Relaxed structures from a DFT study of these cases:
- a Si dangling bond (backed by two Si and one O) with B in place of the Si near the interface of Al2O3 on Si(001)
- a Si dangling bond (backed by two Si and one O) near the interface of Al2O3 on Si(001)

They can include metastable forms and reference structures, such as a clean host or a free molecule. Learned potentials proposed many of the starting structures, and made any amorphous part.

A periodic cell (Al54BH3O93Si103, charge -2), relaxed in r2SCAN:
254
Lattice="10.8885 0 0 0 10.8885 0 0.0498 0.3116 31.9149" pbc="T T T"
O 4.054 7.088 0.05
Si 8.395 2.562 0.533
Si 0.253 5.341 0.534
Si 5.091 5.895 0.531
Si 6.045 10.41 0.487
Si 7.772 8.76 0.638
Si 10.775 0.494 0.699
Si 3.085 8.268 0.665
B 2.228 3.537 0.866
Si 1.524 1.826 1.744
Si 3.917 4.233 1.738
Si 6.871 1.34 1.82
Si 9.591 4.158 1.845
Si 1.42 6.989 1.782
Si 6.789 6.98 1.839
Si 9.528 9.742 1.874
Si 4.32 9.709 1.971
Si 5.445 2.872 3.014
Si 2.817 0.28 3.073
Si 8.218 5.599 3.119
Si 0.051 8.339 3.14
Si 2.734 5.627 3.22
Si 8.207 0.149 3.334
Si 0.029 2.85 3.267
Si 5.534 8.293 3.363
Si 4.151 1.563 4.526
Si 6.813 4.229 4.456
Si 9.57 6.972 4.526
Si 1.433 9.76 4.459
Si 1.384 4.264 4.585
Si 4.093 6.961 4.636
Si 9.562 1.529 4.658
Si 6.878 9.661 4.692
Si 0.073 0.149 5.925
Si 5.478 0.189 5.943
Si 2.772 2.897 5.919
Si 8.159 2.916 5.922
Si 0.034 5.625 5.933
Si 5.496 5.578 5.908
Si 2.745 8.391 5.909
Si 8.252 8.296 5.982
Si 1.419 1.522 7.293
Si 6.838 1.547 7.314
Si 4.135 4.243 7.285
Si 9.549 4.261 7.288
Si 6.849 6.933 7.298
Si 1.404 7.004 7.284
Si 4.106 9.711 7.3
Si 9.614 9.688 7.304
Si 8.233 0.168 8.649
Si 0.03 2.882 8.643
Si 2.778 5.62 8.633
Si 5.484 8.327 8.644
Si 2.756 0.162 8.681
Si 5.475 2.903 8.673
Si 8.211 5.605 8.682
Si 0.06 8.344 8.679
Si 4.12 1.531 10.02
Si 6.851 4.244 10.045
Si 1.403 4.255 9.995
Si 4.138 6.96 10.036
Si 9.571 6.998 10.025
Si 6.867 9.685 10.008
Si 9.573 1.524 10.057
Si 1.398 9.694 10.07
Si 5.525 0.192 11.342
Si 0.048 5.629 11.346
Si 0.03 0.156 11.449
Si 2.743 2.872 11.36
Si 8.179 2.869 11.416
Si 5.538 5.629 11.416
Si 2.766 8.311 11.396
Si 8.214 8.337 11.411
Si 4.168 4.191 12.677
Si 9.543 4.302 12.688
Si 4.188 9.701 12.658
Si 1.406 1.537 12.787
Si 6.833 1.496 12.82
Si 1.387 6.947 12.76
Si 6.908 6.979 12.834
Si 9.524 9.696 12.833
Si 10.843 2.952 14.04
Si 2.826 5.532 13.99
Si 2.861 11.011 14.046
Si 10.886 8.29 14.149
Si 5.533 8.433 14.088
Si 5.456 2.872 14.161
Si 8.275 5.58 14.213
Si 8.15 0.16 14.264
Si 1.446 4.2 15.346
Si 4.16 6.977 15.251
Si 1.452 9.683 15.358
Si 9.501 1.667 15.514
Si 6.84 4.197 15.542
Si 4.101 1.487 15.565
Si 9.602 6.954 15.668
Si 6.766 9.694 15.713
Si 0.469 0.614 16.4
Si 2.153 2.299 16.565
Si 5.696 5.909 16.643
Si 2.688 8.144 16.609
Si 0.527 5.818 16.735
Si 7.978 8.105 17.016
Si 5.59 0.44 17.105
Si 7.969 2.722 17.056
O 1.58 7.028 17.152
O 6.853 6.915 17.293
O 6.967 1.386 17.53
H 0.158 0.331 17.833
H 4.905 5.369 17.767
O 3.604 8.71 17.805
O 2.163 2.373 18.235
O 0.446 5.049 18.183
O 8.526 8.751 18.387
O 8.328 3.323 18.493
O 5.191 0.381 18.753
Al 1.603 0.856 19.271
Al 1.011 3.632 19.256
O 1.497 10.03 19.29
Al 7.02 0.869 19.427
Al 3.741 8.249 19.461
O 8.781 0.584 19.615
O 5.437 7.587 19.635
O 0.334 2.041 19.709
O 2.449 4.656 19.66
Al 1.144 6.05 19.748
O 5.365 4.699 19.847
O 7.924 5.569 19.89
Al 8.651 9.595 19.941
O 2.251 7.466 20.004
Al 6.261 6.118 20.076
O 10.692 7.22 20.093
Al 7.692 3.737 20.177
O 6.6 2.29 20.333
O 6.919 10.13 20.321
Al 4.417 0.215 20.441
Al 0.862 8.779 20.364
O 2.87 1.057 20.519
O 0.157 4.716 20.527
Al 3.873 4.414 20.619
Al 9.833 1.551 20.656
Al 9.163 6.554 20.735
O 4.282 9.399 20.699
O 10.174 9.618 20.816
Al 6.02 8.7 20.979
O 8.109 8.058 21.096
O 9.099 3.085 21.205
O 4.121 3.009 21.664
O 6.139 6.58 21.82
O 5.262 0.713 21.925
Al 2.712 1.959 22.045
O 3.43 5.491 22.044
O 10.595 0.892 22.079
Al 5.857 2.492 22.1
O 6.956 4.032 22.082
O 1.377 9.19 22.131
Al 10.529 4.358 22.172
O 1.485 3.236 22.268
O 9.117 5.631 22.278
Al 10.621 9.992 22.537
O 6.218 9.114 22.739
Al 4.691 6.435 22.79
O 7.398 1.643 22.925
Al 8.219 8.394 22.897
Al 6.693 10.908 22.902
Al 8.352 3.1 23.008
Al 2.204 4.656 23.029
Al 7.249 5.541 23.139
O 0.746 5.608 23.075
O 10.009 8.266 23.201
O 8.37 10.174 23.229
O 2.083 0.959 23.331
O 3.996 7.925 23.269
Al 2.443 8.728 23.413
O 10.095 3.113 23.504
Al 0.343 1.682 23.63
O 5.356 2.744 23.995
O 5.509 5.534 24.024
Al 10.915 6.962 23.991
O 7.657 7.127 23.992
Al 4.992 9.175 24.266
O 10.706 10.794 24.274
O 3.002 4.04 24.445
O 7.986 4.322 24.356
O 5.804 10.805 24.512
O 1.486 7.828 24.608
O 3.249 9.806 24.602
Al 4.754 4.19 24.775
Al 9.083 10.477 24.846
Al 2.212 0.411 25.079
Al 5.137 1.409 25.088
O 1.031 1.97 25.386
O 10.264 6.136 25.396
O 3.494 1.52 25.599
Al 8.881 5.065 25.646
Al 7.364 7.668 25.683
O 5.659 8.251 25.651
O 8.511 9.048 25.703
Al 2.304 3.111 25.917
O 8.543 0.632 26.171
Al 1.96 8.354 26.27
O 1.488 10.156 26.428
O 4.501 4.386 26.543
O 1.811 4.889 26.505
O 7.713 6.088 26.481
O 5.884 2.022 26.587
O 9.888 4.264 26.907
O 3.416 7.357 26.855
Al 0.306 5.685 26.99
Al 7.367 1.381 27.203
Al 3.281 5.596 27.202
O 0.74 7.483 27.215
Al 5.126 8.071 27.43
Al 8.218 9.745 27.376
O 2.853 2.786 27.633
Al 4.711 2.852 27.702
O 7.229 8.282 27.664
Al 0.454 10.87 27.722
O 9.949 9.739 27.926
Al 9.716 2.985 28.057
O 8 2.647 28.204
Al 7.585 6.595 28.208
O 7.059 10.883 28.219
O 5.646 6.545 28.318
O 10.636 1.513 28.363
O 4.672 9.428 28.354
Al 10.617 8.149 28.511
O 9.374 6.949 28.618
O 4.468 1.355 28.848
O 0.558 5.346 28.832
Al 2.726 1.616 28.932
O 1.831 10.99 28.909
O 5.603 3.778 28.967
O 3.273 5.241 29.034
Al 5.447 10.742 29.126
O 7.966 5.203 29.295
Al 7.271 3.626 29.537
Al 5.009 5.388 29.464
O 9.993 3.544 29.72
Al 9.776 5.455 29.657
Al 1.789 4.522 29.795
O 0.61 8.622 29.858
O 1.713 2.708 29.963
Al 10.902 2.053 30.197
Al 1.458 9.98 30.35
O 5.755 10.863 30.83
O 0.439 0.426 31.033
O 5.616 5.564 31.043
O 7.56 3.132 31.137
O 10.267 6.066 31.2
H 8.241 8.683 31.169
O 2.712 9.616 31.421
O 1.587 4.671 31.675
O 9.806 1.976 31.844

A periodic cell (Al54BH3O93Si103, charge -2), relaxed in r2SCAN:
254
Lattice="10.8885 0 0 0 10.8885 0 0.0498 0.3116 31.9149" pbc="T T T"
O 4.049 7.016 0.13
Si 0.213 5.463 0.37
Si 8.432 2.579 0.541
Si 5.111 5.824 0.538
Si 6.045 10.411 0.494
Si 7.77 8.739 0.644
Si 10.808 0.459 0.688
Si 3.083 8.225 0.69
B 3.074 2.586 1.086
Si 6.908 1.329 1.814
Si 3.996 4.15 1.823
Si 9.668 4.179 1.798
Si 6.817 6.931 1.836
Si 1.387 6.989 1.785
Si 1.575 1.622 1.906
Si 9.543 9.713 1.873
Si 4.348 9.66 1.976
Si 5.521 2.812 3.081
Si 8.266 5.561 3.113
Si 2.879 0.137 3.199
Si 2.726 5.611 3.202
Si 0.062 8.323 3.17
Si 8.236 0.13 3.327
Si 0.039 2.836 3.263
Si 5.563 8.24 3.354
Si 6.873 4.198 4.483
Si 9.586 6.943 4.536
Si 1.446 9.681 4.537
Si 4.195 1.516 4.562
Si 9.584 1.512 4.65
Si 1.407 4.234 4.583
Si 4.101 6.921 4.614
Si 6.904 9.627 4.678
Si 0.087 0.134 5.937
Si 2.8 2.864 5.915
Si 8.197 2.878 5.947
Si 0.055 5.593 5.934
Si 5.512 5.55 5.897
Si 2.774 8.318 5.945
Si 5.515 0.143 5.965
Si 8.269 8.271 5.985
Si 1.437 1.503 7.3
Si 6.863 1.516 7.333
Si 4.156 4.216 7.285
Si 9.574 4.238 7.301
Si 6.855 6.915 7.298
Si 1.416 6.957 7.309
Si 4.126 9.673 7.315
Si 9.624 9.669 7.311
Si 2.8 5.585 8.647
Si 2.772 0.14 8.684
Si 8.251 0.142 8.668
Si 0.049 2.86 8.655
Si 5.488 2.877 8.678
Si 8.222 5.585 8.679
Si 0.072 8.321 8.681
Si 5.499 8.299 8.66
Si 4.131 1.51 10.023
Si 1.419 4.229 10.003
Si 6.862 4.224 10.043
Si 4.151 6.935 10.044
Si 9.579 6.979 10.024
Si 6.879 9.663 10.017
Si 9.588 1.504 10.064
Si 1.41 9.673 10.069
Si 5.534 0.173 11.348
Si 0.057 5.612 11.346
Si 2.756 2.847 11.369
Si 8.19 2.853 11.419
Si 5.55 5.606 11.422
Si 2.776 8.291 11.4
Si 8.224 8.316 11.419
Si 0.044 0.136 11.454
Si 4.175 4.174 12.683
Si 9.551 4.29 12.691
Si 4.192 9.688 12.663
Si 1.412 1.52 12.795
Si 6.838 1.483 12.824
Si 1.392 6.933 12.763
Si 6.913 6.965 12.84
Si 9.53 9.682 12.836
Si 10.847 2.938 14.046
Si 2.832 5.52 13.995
Si 5.538 8.422 14.095
Si 2.864 10.998 14.055
Si 5.459 2.86 14.167
Si 8.282 5.569 14.217
Si 10.89 8.279 14.152
Si 8.154 0.147 14.269
Si 1.446 4.192 15.35
Si 4.16 6.969 15.255
Si 1.447 9.676 15.362
Si 9.502 1.657 15.519
Si 6.843 4.19 15.541
Si 4.1 1.48 15.57
Si 9.603 6.949 15.669
Si 6.763 9.69 15.72
Si 0.465 0.605 16.41
Si 2.151 2.293 16.578
Si 5.698 5.901 16.644
Si 2.684 8.139 16.61
Si 0.523 5.812 16.736
Si 7.977 8.104 17.019
Si 5.585 0.44 17.116
Si 7.966 2.72 17.061
O 1.58 7.02 17.147
O 6.858 6.908 17.283
O 6.961 1.387 17.531
H 0.144 0.32 17.839
H 4.911 5.356 17.768
O 3.599 8.716 17.798
O 2.163 2.374 18.243
O 0.43 5.046 18.178
O 8.527 8.756 18.384
O 8.324 3.336 18.489
O 5.174 0.394 18.756
Al 1.598 0.868 19.29
Al 0.995 3.646 19.269
O 1.497 10.043 19.282
Al 7.009 0.879 19.439
Al 3.737 8.261 19.459
O 8.769 0.599 19.616
O 5.435 7.607 19.61
O 0.32 2.051 19.705
O 2.434 4.673 19.654
O 5.343 4.724 19.84
Al 1.134 6.067 19.751
O 7.913 5.587 19.884
Al 8.642 9.606 19.94
O 2.243 7.482 19.997
Al 6.247 6.135 20.068
O 10.683 7.238 20.086
Al 7.688 3.756 20.18
O 6.589 2.313 20.325
O 6.907 10.134 20.306
Al 0.855 8.798 20.363
Al 4.404 0.223 20.452
O 2.859 1.069 20.535
O 0.137 4.738 20.522
Al 3.857 4.434 20.62
Al 9.821 1.565 20.66
Al 9.155 6.569 20.735
O 4.276 9.405 20.7
O 10.169 9.64 20.806
Al 6.017 8.701 20.981
O 8.104 8.077 21.093
O 9.091 3.101 21.201
O 4.112 3.028 21.659
O 6.118 6.624 21.803
O 5.262 0.731 21.918
O 3.417 5.519 22.036
O 10.587 0.91 22.079
Al 2.699 1.99 22.053
Al 5.847 2.515 22.098
O 6.946 4.058 22.068
O 1.366 9.216 22.123
O 1.481 3.278 22.241
Al 10.528 4.377 22.174
O 9.107 5.645 22.274
Al 10.606 10.01 22.535
O 6.214 9.139 22.736
Al 4.676 6.466 22.783
O 7.391 1.668 22.915
Al 8.206 8.419 22.898
Al 6.687 10.931 22.904
Al 8.345 3.124 23.005
Al 2.194 4.686 23.027
O 0.736 5.636 23.068
Al 7.238 5.562 23.138
O 9.997 8.287 23.189
O 8.366 10.201 23.221
O 2.065 0.993 23.336
O 3.98 7.956 23.258
Al 2.428 8.758 23.411
O 10.09 3.131 23.499
Al 0.323 1.689 23.648
O 5.349 2.767 23.985
O 5.498 5.553 24.002
Al 10.899 6.987 23.989
O 7.64 7.149 23.984
O 7.969 4.341 24.348
Al 4.974 9.205 24.259
O 10.693 10.814 24.274
O 2.99 4.061 24.435
O 5.793 10.832 24.506
O 1.467 7.86 24.6
O 3.234 9.839 24.591
Al 4.743 4.212 24.765
Al 9.069 10.503 24.848
Al 2.207 0.441 25.091
Al 5.136 1.438 25.09
O 1.022 1.991 25.392
O 10.235 6.15 25.379
O 3.492 1.552 25.591
Al 8.852 5.082 25.649
O 5.634 8.274 25.633
Al 7.342 7.697 25.678
O 8.5 9.069 25.69
Al 2.293 3.137 25.922
O 8.512 0.657 26.162
Al 1.935 8.39 26.269
O 1.482 10.193 26.44
O 4.49 4.422 26.525
O 1.789 4.915 26.49
O 7.686 6.116 26.472
O 5.883 2.059 26.582
O 3.393 7.397 26.837
O 9.861 4.273 26.893
Al 0.278 5.71 26.969
Al 7.361 1.417 27.216
Al 3.263 5.632 27.176
O 0.696 7.518 27.179
Al 5.108 8.112 27.421
Al 8.199 9.78 27.364
O 2.858 2.815 27.629
O 7.187 8.322 27.628
Al 4.706 2.884 27.697
Al 0.459 10.914 27.753
O 9.931 9.792 27.908
Al 9.704 3.033 28.093
O 7.99 2.669 28.233
Al 7.548 6.636 28.198
O 7.046 10.912 28.22
O 5.625 6.59 28.32
O 4.651 9.469 28.347
O 10.637 1.561 28.391
Al 10.588 8.192 28.482
O 9.31 7.035 28.618
O 0.477 5.425 28.791
O 4.476 1.398 28.86
O 1.858 11.055 28.919
Al 2.734 1.697 28.977
O 5.591 3.815 28.954
O 3.249 5.299 28.985
Al 5.435 10.774 29.129
O 7.939 5.233 29.265
Al 4.973 5.416 29.446
Al 7.25 3.662 29.557
Al 9.721 5.537 29.663
O 9.982 3.599 29.752
Al 1.741 4.649 29.781
O 0.626 8.686 29.793
O 1.707 2.805 29.968
Al 10.929 2.124 30.218
Al 1.508 10.004 30.334
O 5.763 10.843 30.836
O 0.493 0.453 31.036
O 5.608 5.546 31.024
O 7.589 3.155 31.151
O 10.007 6.223 31.234
H 8.24 8.681 31.173
O 2.716 9.553 31.427
O 1.47 5.054 31.451
O 9.859 1.984 31.884

A periodic cell (Al54BH3O93Si103), relaxed in HSE06:
254
Lattice="10.8885 0 0 0 10.8885 0 0.0498 0.3116 31.9149" pbc="T T T"
O 3.96 7.065 0.121
O 1.383 4.15 0.367
Si 5.018 5.879 0.528
Si 5.978 10.409 0.505
Si 8.346 2.575 0.555
Si 0.167 5.296 0.632
Si 10.697 0.494 0.703
Si 2.998 8.238 0.743
Si 7.697 8.74 0.672
B 2.208 3.381 1.108
Si 6.832 1.327 1.838
Si 3.947 4.205 1.846
Si 1.448 1.639 1.946
Si 9.475 4.166 1.927
Si 6.723 6.95 1.858
Si 1.342 6.966 1.854
Si 9.473 9.712 1.884
Si 4.273 9.675 2.009
Si 5.433 2.828 3.107
Si 2.8 0.179 3.221
Si 8.126 5.596 3.198
Si 10.877 8.326 3.195
Si 8.172 0.133 3.348
Si 10.846 2.857 3.343
Si 2.683 5.613 3.286
Si 5.498 8.268 3.388
Si 6.774 4.2 4.533
Si 1.384 9.689 4.546
Si 4.124 1.531 4.598
Si 9.511 6.96 4.572
Si 9.52 1.494 4.693
Si 1.342 4.249 4.65
Si 4.067 6.933 4.661
Si 6.849 9.64 4.71
Si 0.038 0.127 5.968
Si 5.459 0.157 5.988
Si 2.737 2.872 5.962
Si 8.138 2.89 5.968
Si 5.449 5.553 5.955
Si 10.873 5.618 5.975
Si 2.709 8.328 5.961
Si 8.21 8.286 6.023
Si 1.384 1.499 7.33
Si 4.095 4.222 7.328
Si 9.518 4.241 7.328
Si 6.814 6.916 7.334
Si 1.365 6.97 7.338
Si 4.082 9.672 7.329
Si 9.579 9.668 7.345
Si 6.816 1.516 7.356
Si 2.73 0.135 8.699
Si 8.211 0.147 8.688
Si 5.448 2.883 8.697
Si 10.891 2.863 8.676
Si 2.747 5.594 8.677
Si 8.181 5.587 8.709
Si 0.031 8.327 8.713
Si 5.456 8.303 8.68
Si 4.097 1.504 10.03
Si 1.376 4.229 10.022
Si 9.544 6.978 10.046
Si 6.845 9.664 10.03
Si 9.551 1.505 10.083
Si 6.825 4.225 10.063
Si 4.112 6.938 10.062
Si 1.376 9.675 10.091
Si 5.505 0.176 11.356
Si 2.723 2.846 11.375
Si 8.159 2.857 11.433
Si 0.026 5.613 11.363
Si 5.517 5.612 11.435
Si 2.745 8.293 11.416
Si 8.193 8.319 11.43
Si 10.902 0.141 11.47
Si 4.144 4.174 12.682
Si 9.525 4.289 12.7
Si 4.171 9.684 12.666
Si 1.391 1.518 12.806
Si 6.816 1.481 12.828
Si 1.367 6.93 12.776
Si 6.889 6.964 12.848
Si 9.508 9.678 12.843
Si 10.83 2.942 14.049
Si 2.811 5.518 13.999
Si 5.518 8.421 14.095
Si 2.849 10.992 14.054
Si 5.438 2.864 14.155
Si 8.265 5.572 14.219
Si 10.868 8.275 14.16
Si 8.141 0.147 14.264
Si 4.146 6.965 15.253
Si 1.43 4.19 15.354
Si 1.436 9.669 15.357
Si 4.098 1.472 15.55
Si 9.492 1.654 15.509
Si 6.823 4.194 15.524
Si 9.592 6.939 15.679
Si 6.764 9.682 15.706
Si 0.462 0.605 16.395
Si 2.153 2.283 16.554
Si 5.691 5.904 16.638
Si 2.672 8.132 16.608
Si 0.517 5.804 16.755
Si 7.954 2.728 17.031
Si 7.972 8.102 17.02
Si 5.601 0.435 17.083
O 1.565 7.019 17.143
O 6.848 6.912 17.276
O 6.974 1.381 17.498
H 0.154 0.319 17.826
H 4.91 5.357 17.763
O 3.594 8.704 17.79
O 2.188 2.357 18.216
O 0.45 5.042 18.205
O 8.519 8.757 18.385
O 8.285 3.348 18.459
O 5.209 0.378 18.72
Al 1.081 3.627 19.244
Al 1.626 0.857 19.281
O 1.504 10.037 19.284
Al 7.04 0.89 19.398
Al 3.743 8.267 19.449
O 8.798 0.608 19.6
O 2.519 4.668 19.597
O 5.441 7.61 19.616
O 0.36 2.054 19.682
Al 1.176 6.047 19.746
O 5.434 4.701 19.826
O 7.936 5.613 19.858
Al 8.66 9.634 19.925
Al 6.276 6.155 20.046
O 2.259 7.476 19.995
Al 7.647 3.775 20.136
O 10.706 7.203 20.091
O 6.597 2.295 20.308
O 6.923 10.167 20.306
Al 4.461 0.215 20.404
Al 0.871 8.781 20.351
O 2.917 1.06 20.494
Al 9.848 1.599 20.625
Al 3.924 4.426 20.577
O 0.302 4.675 20.574
Al 9.137 6.632 20.699
O 4.3 9.409 20.683
O 10.182 9.622 20.805
Al 6.038 8.723 20.963
O 9.084 3.13 21.15
O 8.095 8.107 21.08
O 4.158 3.034 21.63
O 6.136 6.606 21.794
O 5.248 0.732 21.915
O 10.635 0.925 22.036
O 3.434 5.495 22.007
Al 2.842 1.9 22.054
Al 5.876 2.497 22.058
O 6.953 4.052 22.053
Al 10.458 4.44 22.14
O 1.395 9.203 22.11
O 9.107 5.691 22.226
O 1.557 3.107 22.379
Al 10.664 10.031 22.513
O 6.235 9.138 22.729
Al 4.681 6.464 22.755
O 7.389 1.667 22.9
Al 8.229 8.442 22.883
Al 6.688 10.93 22.902
Al 8.349 3.119 22.958
Al 2.198 4.639 22.971
O 0.745 5.601 23.052
Al 7.249 5.573 23.096
O 10.018 8.301 23.179
O 2.204 0.88 23.323
O 4.007 7.964 23.259
O 8.369 10.213 23.252
O 10.096 3.164 23.426
Al 2.451 8.768 23.405
Al 0.458 1.804 23.496
Al 0.044 6.991 23.943
O 5.321 2.727 23.966
O 5.512 5.566 23.99
O 7.68 7.149 23.955
O 10.772 10.82 24.238
O 7.992 4.351 24.302
Al 5.007 9.174 24.273
O 3.016 4.137 24.428
O 5.753 10.825 24.49
O 1.492 7.841 24.572
Al 4.777 4.198 24.699
O 3.225 9.75 24.723
Al 9.161 10.477 24.832
Al 2.177 0.446 25.081
Al 5.112 1.422 25.088
O 1.079 2.055 25.28
O 10.296 6.151 25.356
Al 8.91 5.063 25.587
Al 7.435 7.681 25.645
O 5.746 8.293 25.642
O 3.482 1.575 25.689
O 8.591 9.042 25.695
Al 2.357 3.15 25.844
O 8.573 0.591 26.19
Al 2.039 8.446 26.19
O 7.768 6.103 26.441
O 1.481 10.232 26.446
O 4.521 4.332 26.476
O 5.912 2.011 26.566
O 1.885 4.896 26.572
O 3.507 7.435 26.747
O 9.905 4.227 26.813
Al 0.316 5.748 26.915
Al 3.432 5.703 27.048
Al 7.39 1.369 27.189
O 0.839 7.525 27.18
Al 5.227 8.113 27.411
Al 8.264 9.764 27.35
O 2.769 2.877 27.729
Al 4.765 2.863 27.676
O 7.296 8.292 27.669
Al 0.46 10.872 27.757
O 9.976 9.742 27.939
Al 9.721 2.987 28.004
O 8.012 2.645 28.181
Al 7.664 6.594 28.165
O 7.089 10.889 28.227
O 10.697 1.55 28.339
O 5.703 6.547 28.251
O 4.726 9.428 28.368
O 9.483 6.893 28.541
Al 10.675 8.15 28.469
O 0.557 5.224 28.677
O 4.473 1.362 28.784
Al 1.957 4.197 28.82
O 3.363 5.28 28.822
O 5.646 3.785 28.943
Al 2.748 1.557 28.97
O 1.835 10.963 28.962
Al 5.488 10.749 29.125
O 8.01 5.227 29.289
Al 5.042 5.408 29.399
Al 7.326 3.643 29.524
Al 9.864 5.411 29.621
O 9.955 3.519 29.689
O 1.744 2.74 29.939
O 0.568 8.629 29.874
Al 10.93 2.112 30.195
Al 1.402 9.973 30.4
O 5.699 10.897 30.848
O 5.515 5.581 31.024
O 0.417 0.48 31.054
O 7.543 3.172 31.15
O 10.379 5.963 31.175
H 8.168 8.669 31.206
O 2.586 9.615 31.545
O 9.786 2.02 31.904
